Relaxed structures from a DFT study of an O vacancy in a stack of amorphous Ta2O5 between TiN(001) electrodes with 5.2 more O per nm²

They can include metastable forms and reference structures, such as a clean host or a free molecule. Learned potentials proposed many of the starting structures, and made any amorphous part.

A periodic cell (N65O111Ta40Ti65), relaxed in HSE06:
281
Lattice="10.79 0 0 0 10.79 0 -1.1909 1.031 29.9205" pbc="T T T"
Ti 4.696 4.682 0.034
Ti 9.687 1.413 0.107
Ti 6.389 7.226 0.127
Ti 10.497 7.946 0.112
Ti 8.018 9.693 0.092
Ti 7.162 2.936 0.16
Ti 0.674 3.858 0.168
Ti 1.371 10.468 0.203
N 5.112 2.578 0.322
N 2.663 4.264 0.283
N 6.822 5.066 0.342
N 0.143 5.936 0.318
N 4.284 6.784 0.314
N 8.446 7.561 0.307
N 1.848 8.448 0.344
N 5.989 9.268 0.328
N 10.125 10.07 0.347
N 3.475 0.154 0.448
N 7.615 0.929 0.356
N 1.021 1.785 0.356
N 9.276 3.396 0.367
Ti 5.574 0.527 0.464
N 7.209 3.014 2.341
N 0.58 3.865 2.335
N 4.719 4.686 2.329
N 8.878 5.506 2.346
N 6.377 7.161 2.31
N 10.535 7.995 2.334
N 1.393 10.488 2.329
Ti 3.397 0.155 2.444
N 5.558 0.54 2.374
N 9.711 1.362 2.367
Ti 1.007 1.762 2.4
N 3.066 2.212 2.407
Ti 5.09 2.686 2.425
Ti 9.295 3.461 2.392
Ti 2.65 4.24 2.373
Ti 6.822 5.128 2.356
Ti 0.131 5.948 2.373
N 2.234 6.344 2.351
Ti 4.323 6.722 2.36
Ti 8.43 7.556 2.376
Ti 1.871 8.439 2.392
N 3.9 8.836 2.36
Ti 5.943 9.174 2.425
N 8.048 9.658 2.358
Ti 10.159 10.062 2.395
Ti 7.696 0.944 2.451
Ti 6.4 7.2 4.447
Ti 1.387 10.472 4.45
Ti 5.607 0.517 4.456
N 7.635 0.955 4.503
Ti 9.653 1.393 4.494
N 0.988 1.79 4.482
N 5.145 2.613 4.49
Ti 7.195 2.989 4.491
N 9.286 3.446 4.486
Ti 0.594 3.912 4.482
N 2.662 4.277 4.452
Ti 4.704 4.705 4.484
N 6.798 5.097 4.493
Ti 8.904 5.489 4.479
N 0.152 5.925 4.452
Ti 2.205 6.339 4.494
N 4.31 6.764 4.467
N 8.464 7.586 4.475
Ti 10.532 7.95 4.49
N 1.812 8.412 4.461
Ti 3.897 8.808 4.503
N 5.979 9.241 4.487
Ti 8.044 9.708 4.486
N 10.111 10.081 4.48
N 3.486 10.901 4.5
Ti 3.099 2.217 4.56
Ti 2.655 4.241 6.543
Ti 0.101 5.948 6.529
Ti 4.39 6.703 6.544
Ti 1.844 8.482 6.521
N 5.572 0.537 6.602
Ti 7.652 0.954 6.559
N 9.699 1.375 6.648
Ti 0.971 1.717 6.558
N 3.076 2.2 6.636
Ti 5.185 2.646 6.578
Ti 9.26 3.481 6.595
N 0.573 3.863 6.598
N 4.737 4.678 6.645
Ti 6.828 5.13 6.628
N 8.871 5.526 6.623
N 2.239 6.339 6.612
N 6.378 7.172 6.621
Ti 8.393 7.553 6.585
N -0.261 8.012 6.598
N 3.896 8.819 6.597
Ti 5.946 9.231 6.567
N 8.049 9.669 6.624
Ti 10.163 10.095 6.554
N 1.403 10.49 6.609
Ti 3.443 10.935 6.567
N 7.227 3.034 6.653
N 1.033 1.759 8.595
Ti 3.088 2.194 8.601
N 9.306 3.494 8.61
N 2.654 4.26 8.581
N 0.148 5.945 8.61
N 4.32 6.736 8.637
N 8.437 7.575 8.614
N 1.802 8.421 8.568
N 5.955 9.238 8.564
N 10.13 10.112 8.624
N 3.458 10.915 8.626
N 7.641 0.962 8.688
N 5.159 2.593 8.658
Ti 0.595 3.913 8.718
N 6.803 5.142 8.701
Ti 2.235 6.324 8.739
Ti -0.193 8.007 8.682
Ti 3.848 8.765 8.688
Ti 9.7 1.37 8.849
Ti 8.069 9.708 8.826
Ti 5.588 0.505 8.919
Ti 7.245 3.013 8.9
Ti 4.663 4.668 8.923
Ti 1.385 10.514 8.935
Ti 8.899 5.591 9.04
Ti 6.338 7.214 8.977
O 0.686 3.812 10.537
O 3.681 8.865 10.526
O -0.234 8.093 10.554
O 9.992 1.526 10.722
O 7.524 3.169 10.719
O 4.346 4.321 10.723
O 2.3 6.274 10.716
O 6.22 7.525 10.749
O 7.849 9.607 10.662
O 1.664 10.5 10.701
O 5.288 11.026 10.659
O 9.075 5.901 10.832
O 3.3 1.755 11.163
Ta 3.512 10.479 11.386
Ta 0.147 2.626 11.86
Ta 9.901 7.252 12.002
Ta 6.806 8.872 12.023
Ta 3.937 3.19 12.191
Ta 2.239 5.823 12.45
O 5.739 2.864 12.528
Ta 7.557 3.472 12.572
O 2.084 3.878 12.63
O 4.881 9.549 12.629
O 9.543 3.497 12.683
O 8.24 7.857 12.725
O 0.397 6.084 12.809
O 1.006 1.3 12.929
O 0.01 8.778 13.042
O 7.119 10.486 13.108
O 7.079 5.17 13.232
O 2.635 10.005 13.247
O 4.165 5.155 13.271
O 2.733 7.394 13.404
O 5.711 7.598 13.598
Ta 0.636 10.361 13.697
O 9.63 11.109 13.857
O 3.815 2.136 14.034
O 7.705 2.301 14.05
Ta 4.016 8.602 14.073
Ta 5.665 5.776 14.377
Ta 7.929 11.273 14.569
O 5.592 4.019 15.394
O 4.302 6.899 15.425
O 7.851 9.471 15.386
Ta 4.55 2.462 15.642
O 4.195 9.649 15.629
O 0.634 10.263 15.583
O 5.935 0.936 15.695
O 6.93 6.327 15.885
O 9.759 7.563 15.946
O 3.029 3.552 16.19
O 0.329 5.038 16.178
O 8.866 0.958 16.441
O 0.576 2.237 16.419
O 1.99 7.623 16.387
Ta 7.89 8.081 16.598
Ta 0.387 6.821 16.847
Ta 0.009 0.617 17.031
Ta 5.261 10.42 17.113
Ta 1.435 3.809 17.167
Ta 3.592 6.615 17.231
O 6.134 8.751 17.223
O 4.062 1.382 17.314
O 7.607 3.341 17.456
O 5.017 5.419 17.577
Ta 6.907 5.101 17.7
O 2.186 5.543 17.842
O 8.228 6.463 17.947
O 8.714 8.936 18.044
O 1.502 11.039 18.135
O 6.682 11.289 18.196
Ta 8.101 1.667 18.274
O -0.004 7.277 18.617
O 3.913 7.699 18.633
O 4.034 10.136 18.613
O 9.854 1.017 18.676
O 2.37 2.836 18.719
O 0.18 3.933 18.7
Ta 2.985 1.027 19.136
O 6.799 5.006 19.5
Ta 9.096 7.665 19.581
O 8.036 2.353 20.04
O 7.16 7.773 20.088
Ta 3.462 8.773 20.209
O 4.51 1.238 20.326
Ta 1.004 3.446 20.316
O 8.961 6.117 20.58
O 2.376 10.287 20.607
O 1.757 1.702 20.754
O 2.18 4.717 20.877
O 2.655 7.363 21.01
O 9.363 8.861 21.04
O 7.044 10.539 21.053
O 5.103 5.911 21.227
Ta 6.998 6.174 21.176
O -0.559 3.381 21.328
O 4.724 9.184 21.436
Ta 8.369 2.978 21.843
Ta 5.541 11.499 21.863
Ta 3.387 5.753 22.094
Ta 7.822 9.218 22.131
O 7.667 4.621 22.233
O 6.6 2.128 22.25
Ta 2.009 11.368 22.484
O 7.204 7.467 22.637
O 4.023 1.176 22.984
O 3.887 4.204 23.027
O 0.369 10.969 23.125
O 1.738 5.913 23.22
O 9.048 2.084 23.348
O 1.867 2.28 23.316
O 4.128 7.155 23.286
O 5.974 10.026 23.306
O 2.803 9.776 23.374
O 8.704 10.076 23.474
Ta 4.419 8.931 23.689
Ta 3.34 2.884 24.396
Ta 9.66 11.488 24.537
Ta 1.368 5.905 25.001
O 0.517 7.629 25.112
O 5.155 3.082 25.27
O 2.427 4.199 25.282
O 4.595 8.632 25.522
O 0.293 1.366 25.603
O -0.233 5.069 25.55
O 3.002 1.466 25.738
O 8.361 1.242 25.862
O 7.886 4.301 25.957
O 2.704 6.763 26.048
O 9.576 10.01 25.963
O 5.532 5.916 26.083
Ta 6.101 4.161 26.411
O 1.331 9.859 26.385
O 9.249 7.239 26.468
Ta -0.043 8.581 26.639
Ta 9.167 5.467 26.835
Ta 4.348 7.168 26.825
Ta 1.678 11.68 26.926
Ta 8.831 11.202 27.541
O 1.929 2.543 28.114
O 0.831 7.664 28.125
O 5.868 3.753 28.171
O 3.722 5.899 28.213
O 7.699 6.055 28.156
O 5.043 8.209 28.22
O 9.42 9.281 28.237
O 7.121 10.735 28.205
O -0.029 11.505 28.199
O 8.585 2.213 28.277
O -0.599 4.88 28.259
O 2.731 10.587 28.261
Ti 1.911 3.088 29.783
Ti 7.655 6.422 29.868
Ti 1.048 7.466 29.906
Ti 2.721 9.976 29.909
